Relaxed point defects in Bi7Ta3O18 (C2/m)

Each is one defect in a periodic cell, named by the atoms that it adds and removes. Nearby atoms may have rearranged, and its site needn't be the most stable one. Unless it was free, the lattice is the bulk crystal's, which may come from another functional.

V in place of one Bi atom (Bi27O72Ta12V, charge +2), loosely relaxed in r2SCAN:
112
Lattice="0.4301 -7.6121 -6.6462 0.4301 7.6121 -6.6462 16.145 -3.8061 0.0061" pbc="T T T"
Ta 8.935 -1.897 -13.266
O 10.746 -2.339 -12.759
Bi 2.517 0.089 -12.343
O 4.626 0.324 -12.098
Bi 12.181 -3.839 -11.942
O 8.445 -1.502 -11.385
O 3.185 -2.168 -11.259
Bi 5.469 -1.907 -11.088
O 12.974 -1.616 -10.925
Ta 14.974 -5.725 -10.691
Ta 14.953 -1.898 -10.719
V 5.025 1.548 -10.662
O 14.559 -3.812 -10.327
O 6.535 -3.791 -10.175
Bi 8.82 -3.711 -10.202
O 0.717 -1.684 -10.094
O 11.252 -3.719 -9.932
O 16.761 -2.126 -9.943
O 6.018 0.22 -9.943
Bi 8.68 0.039 -9.781
O 2.889 0.034 -9.65
O 10.866 -0.027 -9.739
Ta 2.415 -1.856 -9.253
Ta 2.338 1.915 -9.204
O 4.495 -5.408 -8.997
O 4.514 -2.166 -9.041
O 4.417 2.129 -9.026
O 2.196 -3.773 -8.881
Bi 12.079 1.885 -8.829
O 2.155 3.817 -8.818
O 14.526 -5.989 -8.715
Bi 12.032 -1.88 -8.716
O 14.366 -1.608 -8.702
O 14.383 1.601 -8.711
Bi 11.588 -5.599 -8.622
O 9.259 -5.328 -8.61
O 8.743 -2.195 -8.613
O 8.797 2.272 -8.469
Bi 5.685 -3.796 -7.944
Bi 5.808 3.921 -7.848
Bi 5.203 -0.054 -7.741
Bi 14.954 -3.85 -7.635
O 12.853 -3.785 -7.583
O 6.823 -6.098 -7.382
O 2.214 -6.002 -7.359
O 2.056 -1.46 -7.426
O 2.173 1.514 -7.352
O 2.269 6.165 -7.352
Bi 14.774 -7.562 -7.241
Bi 14.818 -0.008 -7.183
O 12.677 -7.666 -7.122
O 12.73 0.045 -7.105
O 9.03 -7.665 -7.009
O 6.559 -1.563 -6.911
O 8.89 0.027 -6.924
O 6.414 1.607 -6.945
Ta 8.584 -5.708 -6.691
Ta 8.55 -1.908 -6.648
Ta 8.421 1.902 -6.59
O 10.651 -5.425 -6.447
O 8.141 -3.837 -6.372
O 4.168 -3.448 -6.374
O 10.506 -2.271 -6.45
O 7.84 3.815 -6.348
O 4.467 3.912 -6.195
Bi 2.17 -3.843 -6.12
Bi 2.328 3.826 -6.054
O 14.859 -9.921 -5.902
O 14.847 -5.347 -5.91
O 14.891 -2.283 -5.907
O 10.185 2.266 -5.86
O 14.888 2.273 -5.931
Bi 2.025 0.027 -5.653
O 4.165 -0.16 -5.627
Bi 11.797 -3.76 -5.427
Bi 11.283 -7.604 -5.313
Bi 11.331 0.043 -5.271
O 8.551 -6.073 -4.793
O 8.397 -1.624 -4.702
O 7.733 1.531 -4.669
O 2.615 -2.188 -4.571
Bi 4.848 -2.025 -4.589
O 2.59 2.211 -4.603
O 2.7 -5.369 -4.523
O 14.845 -0.01 -4.457
Bi 5.427 1.805 -4.51
O 14.848 -7.612 -4.414
O 5.646 -4.883 -4.399
O 12.584 1.609 -4.354
O 12.536 -1.62 -4.255
O 12.539 -6.018 -4.237
Ta 14.612 -5.705 -4.041
Ta 14.635 -1.913 -4.049
O 14.124 -3.81 -3.695
Bi 8.417 -3.853 -3.496
O 10.568 -3.857 -3.432
O 0.234 -1.684 -3.304
O 5.733 -0.077 -3.293
O 0.227 1.689 -3.285
Bi 8.221 -0.125 -3.081
O 10.469 0.036 -3.113
O 2.449 0.021 -2.963
Ta 2.033 -1.88 -2.553
Ta 2.085 1.953 -2.635
O 4.02 -2.231 -2.395
Bi 11.674 -1.814 -2.144
O 13.932 -1.564 -2.084
O 8.322 -2.291 -1.915
Bi 4.842 0.046 -1.282
O 12.432 -3.807 -1.073
Bi 14.539 -3.834 -0.911
O 6.057 -1.628 -0.426

V in place of one Bi atom (Bi27O72Ta12V, atomic moments summing to 1.6 μB), loosely relaxed in r2SCAN:
112
Lattice="0.4301 -7.6121 -6.6462 0.4301 7.6121 -6.6462 16.145 -3.8061 0.0061" pbc="T T T"
O 11.023 -2.232 -13.041
Bi 2.281 -0.02 -12.302
Bi 12.281 -3.807 -12.079
O 4.396 0.038 -12.092
O 8.814 -1.506 -11.533
O 2.998 -2.168 -11.153
Bi 5.262 -1.866 -10.976
O 12.943 -1.571 -10.902
V 4.833 1.546 -10.905
Ta 14.938 -5.704 -10.682
Ta 14.954 -1.877 -10.675
O 14.523 -3.788 -10.281
Bi 8.839 -3.745 -10.212
O 11.199 -3.764 -10.056
O 16.775 -5.449 -9.953
O 5.92 0.141 -10.01
O 16.739 -2.112 -9.895
Bi 8.695 0.081 -9.864
O 6.592 -3.756 -9.756
O 10.855 0.032 -9.777
O 2.82 0.01 -9.467
Ta 2.339 -1.887 -9.16
Ta 2.336 1.913 -9.127
O 4.387 2.2 -9.063
O 4.38 -2.188 -8.972
O 4.391 -5.467 -8.946
O 2.085 -3.816 -8.814
Bi 11.855 -1.9 -8.823
Bi 11.965 1.941 -8.809
O 14.427 -5.975 -8.693
Bi 11.703 -5.624 -8.716
O 9.295 -5.37 -8.746
O 9.194 -2.194 -8.697
O 14.344 -1.594 -8.696
O 14.341 1.63 -8.697
O 9.003 2.226 -8.731
O 2.102 3.807 -8.724
Bi 5.27 0.022 -7.882
Bi 5.751 3.798 -7.85
Bi 5.757 -3.835 -7.816
O 12.798 -3.783 -7.678
O 6.838 -6.011 -7.563
Bi 14.904 -3.803 -7.645
O 6.713 -1.597 -7.415
Bi 14.762 -7.582 -7.253
O 1.99 -6.137 -7.331
O 2.058 -1.559 -7.283
O 2.052 1.531 -7.273
O 6.68 1.584 -7.26
O 2.103 6.073 -7.294
O 9.098 -7.599 -7.158
Bi 14.762 -0.006 -7.233
O 12.668 -7.578 -7.11
O 9.036 0.018 -7.123
O 12.686 0.02 -7.111
Ta 8.644 -5.695 -6.789
Ta 8.593 -1.866 -6.771
Ta 8.599 1.922 -6.752
O 8.041 -3.806 -6.644
O 8.079 3.835 -6.573
O 10.601 -5.312 -6.474
O 10.507 2.305 -6.368
O 10.47 -2.27 -6.27
Bi 2.199 -3.81 -6.06
Bi 2.164 3.818 -6.003
O 4.234 3.8 -6.007
O 14.804 -9.91 -5.87
O 14.803 -5.279 -5.88
O 14.783 -2.27 -5.9
O 14.855 2.334 -5.878
Bi 1.992 -0.018 -5.619
O 4.091 0.061 -5.565
Bi 11.304 -7.601 -5.359
Bi 11.866 -3.754 -5.413
Bi 11.327 0.023 -5.328
O 5.201 -4.952 -5.157
O 8.42 -6.102 -4.943
O 8.151 -1.499 -4.91
O 8.252 1.539 -4.88
O 2.513 -5.504 -4.521
O 2.591 -2.265 -4.493
O 2.591 2.181 -4.502
O 14.822 -7.596 -4.379
O 14.868 0.018 -4.4
Bi 4.827 1.861 -4.385
O 12.529 -5.998 -4.266
O 12.534 -1.567 -4.284
O 12.549 1.602 -4.313
Bi 4.984 -1.987 -4.247
Ta 14.542 -5.695 -4.042
Ta 14.515 -1.869 -4.034
Bi 8.407 -3.763 -3.588
O 14.105 -3.788 -3.644
O 10.824 -3.798 -3.381
O 16.352 -2.148 -3.35
O 16.331 -5.491 -3.271
O 5.577 -0.092 -3.275
Bi 8.235 0.027 -3.237
O 10.415 -0.001 -3.162
O 6.324 -3.311 -3.079
O 2.388 -0.019 -2.891
Ta 1.944 -1.899 -2.523
Ta 1.906 1.886 -2.521
O 3.974 -2.192 -2.29
O 8.857 -2.218 -2.063
Bi 11.293 -1.934 -2.1
O 14.007 -1.591 -2.049
Bi 4.884 0.041 -1.206
O 12.399 -3.794 -1.01
Bi 14.499 -3.756 -0.976
O 6.318 -1.54 -0.627
Ta 8.191 -1.868 -0.109

V in place of one Bi atom (Bi27O72Ta12V, charge -2, atomic moments summing to 1.6 μB), loosely relaxed in r2SCAN:
112
Lattice="0.4301 -7.6121 -6.6462 0.4301 7.6121 -6.6462 16.145 -3.8061 0.0061" pbc="T T T"
O 10.984 -2.259 -13.009
Bi 2.414 0.048 -12.349
O 4.527 0.089 -12.172
Bi 12.257 -3.82 -12.038
O 8.775 -1.544 -11.496
O 3.097 -2.156 -11.236
Bi 5.386 -1.98 -10.975
O 12.906 -1.585 -10.873
V 4.94 1.539 -10.903
Ta 14.903 -5.713 -10.668
Ta 14.934 -1.888 -10.659
O 14.486 -3.797 -10.264
Bi 8.779 -3.766 -10.174
O 16.776 -5.431 -10.069
O 11.167 -3.763 -10.033
O 16.756 -2.171 -10.028
O 6.049 0.235 -9.965
Bi 8.646 0.088 -9.824
O 6.538 -3.747 -9.736
O 10.835 0.015 -9.722
O 2.865 0.009 -9.617
Ta 2.345 -1.869 -9.285
Ta 2.358 1.935 -9.255
O 4.394 2.207 -9.074
O 2.058 -3.797 -8.951
O 4.381 -2.234 -8.97
O 2.027 3.821 -8.976
O 4.38 -5.418 -8.937
Bi 11.815 -1.907 -8.808
Bi 11.985 1.904 -8.792
O 14.483 -5.995 -8.686
Bi 11.654 -5.659 -8.668
O 9.256 -5.382 -8.697
O 9.141 -2.224 -8.655
O 14.384 -1.6 -8.683
O 14.34 1.612 -8.691
O 8.929 2.194 -8.698
Bi 5.263 0.043 -7.886
Bi 5.715 3.791 -7.841
Bi 5.51 -3.823 -7.741
O 12.791 -3.804 -7.665
Bi 14.886 -3.802 -7.616
O 6.829 -6.101 -7.502
O 2.01 -6.125 -7.44
O 2.078 -1.506 -7.419
O 2.079 1.523 -7.417
O 2.095 6.12 -7.404
O 6.685 -1.579 -7.311
Bi 14.759 -7.593 -7.196
Bi 14.765 -0.031 -7.155
O 6.621 1.598 -7.178
O 9.099 -7.633 -7.117
O 12.63 -7.568 -7.092
O 8.997 0.009 -7.085
O 12.668 0.02 -7.083
Ta 8.579 -5.712 -6.762
Ta 8.549 -1.896 -6.749
Ta 8.559 1.906 -6.717
O 8.046 3.821 -6.552
O 10.599 -5.359 -6.46
O 8.116 -3.826 -6.515
O 10.497 -2.242 -6.304
O 10.456 2.306 -6.327
Bi 2.301 -3.741 -6.229
Bi 2.243 3.83 -6.109
O 14.715 -9.912 -5.875
O 14.733 -5.289 -5.883
O 14.708 -2.26 -5.907
O 14.762 2.32 -5.887
Bi 2.064 0 -5.686
O 4.159 0.066 -5.645
O 4.633 3.809 -5.627
Bi 11.834 -3.759 -5.408
Bi 11.263 -7.599 -5.339
Bi 11.298 -0.002 -5.302
O 5.432 -4.986 -5.07
O 8.447 -6.142 -4.903
O 8.212 -1.534 -4.853
O 8.204 1.513 -4.838
O 2.634 -5.497 -4.606
O 2.62 -2.157 -4.579
O 2.671 2.187 -4.58
O 14.776 -7.601 -4.366
O 14.783 0.009 -4.407
Bi 4.929 1.944 -4.387
Bi 4.974 -2.006 -4.287
O 12.5 1.602 -4.282
O 12.483 -6.006 -4.242
O 12.483 -1.584 -4.249
Ta 14.515 -5.698 -4.035
Ta 14.484 -1.883 -4.008
Bi 8.363 -3.795 -3.57
O 14.047 -3.792 -3.645
O 10.78 -3.816 -3.369
O 16.349 -2.164 -3.447
O 16.301 -5.421 -3.344
O 5.642 -0.21 -3.261
Bi 8.188 -0.019 -3.199
O 10.386 -0.018 -3.13
O 6.325 -3.287 -3.011
O 2.415 0.009 -2.994
Ta 1.927 -1.875 -2.612
Ta 1.907 1.905 -2.62
O 3.927 -2.219 -2.32
Bi 11.217 -1.963 -2.08
O 8.842 -2.248 -2.032
O 14.057 -1.585 -2.042
Bi 4.862 -0.007 -1.218
O 12.381 -3.808 -0.998
Bi 14.473 -3.775 -0.926
O 6.275 -1.565 -0.57
Ta 8.155 -1.88 -0.071

V in place of one Bi atom (Bi27O72Ta12V, charge -1, atomic moments summing to 0.9 μB), loosely relaxed in r2SCAN:
112
Lattice="0.4301 -7.6121 -6.6462 0.4301 7.6121 -6.6462 16.145 -3.8061 0.0061" pbc="T T T"
O 11.011 -2.253 -13.03
Bi 2.346 0.043 -12.326
Bi 12.263 -3.824 -12.053
O 4.464 0.041 -12.144
O 8.789 -1.541 -11.505
O 3.025 -2.186 -11.178
Bi 5.313 -1.921 -10.967
O 12.925 -1.589 -10.882
V 4.918 1.502 -10.898
Ta 14.907 -5.715 -10.676
Ta 14.944 -1.885 -10.661
O 14.513 -3.793 -10.266
Bi 8.782 -3.769 -10.196
O 11.157 -3.761 -10.055
O 16.768 -5.426 -10.011
O 16.767 -2.112 -9.963
O 5.972 0.086 -9.991
O 6.489 -3.748 -9.829
Bi 8.675 0.081 -9.834
O 10.841 0.014 -9.732
O 2.847 0.01 -9.552
Ta 2.322 -1.869 -9.225
Ta 2.374 1.927 -9.203
O 4.433 2.19 -9.067
O 4.381 -5.447 -8.952
O 4.373 -2.208 -8.967
O 2.051 -3.801 -8.887
Bi 11.812 -1.921 -8.811
Bi 11.991 1.92 -8.797
O 2.126 3.816 -8.811
O 14.465 -5.99 -8.689
Bi 11.669 -5.659 -8.667
O 9.266 -5.385 -8.71
O 9.137 -2.218 -8.673
O 14.369 -1.601 -8.685
O 14.332 1.613 -8.692
O 8.91 2.21 -8.709
Bi 5.252 0.024 -7.865
Bi 5.754 3.801 -7.896
Bi 5.536 -3.816 -7.786
O 12.798 -3.804 -7.672
Bi 14.897 -3.807 -7.635
O 6.844 -6.089 -7.518
O 1.996 -6.13 -7.385
O 2.052 -1.504 -7.358
O 6.679 -1.602 -7.308
O 2.102 1.54 -7.346
O 2.123 6.09 -7.334
Bi 14.76 -7.587 -7.216
Bi 14.749 -0.029 -7.198
O 6.637 1.566 -7.182
O 9.125 -7.629 -7.124
O 12.638 -7.559 -7.105
O 9.008 0.007 -7.104
O 12.672 0.018 -7.095
Ta 8.598 -5.71 -6.77
Ta 8.564 -1.895 -6.756
Ta 8.571 1.905 -6.727
O 10.618 -5.356 -6.474
O 8.122 -3.825 -6.53
O 8.069 3.823 -6.538
O 10.505 -2.247 -6.319
O 10.474 2.295 -6.346
Bi 2.345 -3.749 -6.196
Bi 2.189 3.836 -6.04
O 4.263 3.825 -6.048
O 14.754 -9.913 -5.868
O 14.776 -5.282 -5.875
O 14.742 -2.26 -5.907
O 14.803 2.326 -5.881
Bi 2.009 -0.01 -5.663
O 4.107 0.081 -5.608
Bi 11.286 -7.596 -5.353
Bi 11.849 -3.759 -5.423
Bi 11.298 -0.002 -5.316
O 5.434 -5.067 -5.076
O 8.461 -6.138 -4.913
O 8.233 -1.518 -4.868
O 8.219 1.521 -4.843
O 2.623 -5.501 -4.566
O 2.611 -2.174 -4.532
O 2.615 2.213 -4.533
O 14.779 -7.6 -4.372
O 14.85 0.012 -4.408
Bi 4.868 1.898 -4.384
O 12.506 -5.999 -4.252
Bi 4.939 -1.96 -4.31
O 12.512 -1.567 -4.268
O 12.524 1.588 -4.3
Ta 14.534 -5.697 -4.035
Ta 14.486 -1.875 -4.016
Bi 8.382 -3.786 -3.602
O 14.081 -3.792 -3.643
O 10.804 -3.81 -3.38
O 16.354 -2.167 -3.415
O 16.319 -5.481 -3.285
O 5.574 -0.075 -3.311
Bi 8.21 0 -3.212
O 6.33 -3.241 -3.105
O 10.389 -0.015 -3.137
O 2.399 0.003 -2.937
Ta 1.949 -1.878 -2.562
Ta 1.89 1.897 -2.571
O 3.973 -2.196 -2.312
Bi 11.219 -1.966 -2.067
O 8.858 -2.253 -2.041
O 14.061 -1.588 -2.042
Bi 4.868 0.009 -1.219
O 12.392 -3.805 -0.999
Bi 14.489 -3.76 -0.942
O 6.315 -1.546 -0.623
Ta 8.176 -1.879 -0.079

V in place of one Bi atom (Bi27O72Ta12V, charge +1, atomic moments summing to 0.9 μB), loosely relaxed in r2SCAN:
112
Lattice="0.4301 -7.6121 -6.6462 0.4301 7.6121 -6.6462 16.145 -3.8061 0.0061" pbc="T T T"
O 10.742 -2.321 -12.742
Bi 2.549 0.076 -12.323
O 4.66 0.243 -12.094
Bi 12.174 -3.831 -11.95
O 8.419 -1.51 -11.384
O 3.176 -2.135 -11.261
Bi 5.49 -1.792 -11.088
O 12.978 -1.618 -10.921
Ta 14.973 -5.729 -10.686
Ta 14.975 -1.903 -10.715
V 5.046 1.652 -10.693
O 14.57 -3.815 -10.329
Bi 8.808 -3.722 -10.212
O 6.58 -3.847 -10.122
O 0.712 -1.688 -10.092
O 16.783 -2.112 -9.983
O 11.274 -3.731 -9.928
O 6.049 0.153 -9.9
Bi 8.656 0.032 -9.782
O 10.873 -0.031 -9.743
O 2.882 0.039 -9.629
Ta 2.414 -1.858 -9.245
Ta 2.356 1.925 -9.175
O 4.485 -5.403 -9
O 4.499 -2.174 -9.045
O 2.18 -3.773 -8.882
O 4.384 2.139 -8.923
Bi 12.056 1.886 -8.845
O 2.114 3.827 -8.799
O 14.522 -5.998 -8.715
Bi 12.036 -1.885 -8.728
O 14.381 -1.613 -8.705
O 14.377 1.594 -8.71
Bi 11.59 -5.604 -8.633
O 9.259 -5.341 -8.613
O 8.76 -2.206 -8.616
O 8.798 2.266 -8.483
Bi 5.683 -3.795 -7.964
Bi 5.729 3.836 -7.9
Bi 5.188 -0.032 -7.802
Bi 14.96 -3.851 -7.626
O 12.861 -3.79 -7.584
O 6.811 -6.094 -7.358
O 2.047 -1.46 -7.423
O 2.259 6.168 -7.352
O 2.229 -5.996 -7.349
O 2.098 1.514 -7.342
Bi 14.77 -7.572 -7.236
Bi 14.821 -0.005 -7.184
O 12.673 -7.685 -7.124
O 12.734 0.029 -7.1
O 9.025 -7.669 -7.007
O 6.432 1.603 -6.963
O 6.577 -1.562 -6.938
O 8.911 0.024 -6.93
Ta 8.585 -5.716 -6.696
Ta 8.536 -1.906 -6.66
Ta 8.428 1.901 -6.602
Ta 8.474 5.702 -6.631
O 10.652 -5.428 -6.449
O 8.158 -3.842 -6.37
O 4.151 -3.457 -6.366
O 10.514 -2.268 -6.448
O 7.876 3.806 -6.336
O 4.428 3.858 -6.234
Bi 2.15 -3.859 -6.108
Bi 2.316 3.842 -6.038
O 14.847 -9.924 -5.909
O 14.837 -5.351 -5.91
O 14.892 -2.291 -5.903
O 10.207 2.258 -5.885
O 14.88 2.264 -5.933
O 4.138 -0.133 -5.579
Bi 2.022 0.028 -5.636
Bi 11.787 -3.759 -5.437
Bi 11.271 -7.629 -5.314
Bi 11.328 0.04 -5.281
O 8.543 -6.078 -4.793
O 8.393 -1.628 -4.707
O 7.748 1.517 -4.684
O 2.592 -2.2 -4.567
Bi 4.828 -2.027 -4.619
O 2.562 2.219 -4.592
O 2.723 -5.348 -4.512
O 14.846 -0.014 -4.458
Bi 5.432 1.806 -4.52
O 14.843 -7.613 -4.424
O 12.585 1.605 -4.353
O 12.535 -1.622 -4.255
O 12.534 -6.024 -4.236
O 5.684 -4.718 -4.247
Ta 14.599 -5.709 -4.039
Ta 14.631 -1.917 -4.045
O 14.118 -3.813 -3.693
Bi 8.404 -3.857 -3.513
O 10.568 -3.878 -3.438
O 0.22 -1.682 -3.305
O 5.767 -0.054 -3.282
O 0.212 1.685 -3.267
Bi 8.219 -0.13 -3.089
O 10.479 0.034 -3.115
O 2.431 0.02 -2.957
Ta 2.02 -1.883 -2.552
Ta 2.084 1.953 -2.629
O 4.004 -2.251 -2.409
Bi 11.664 -1.814 -2.149
O 13.922 -1.565 -2.084
O 8.337 -2.298 -1.916
Bi 4.85 0.033 -1.282
O 12.428 -3.808 -1.074
Bi 14.536 -3.84 -0.91
O 6.065 -1.617 -0.433
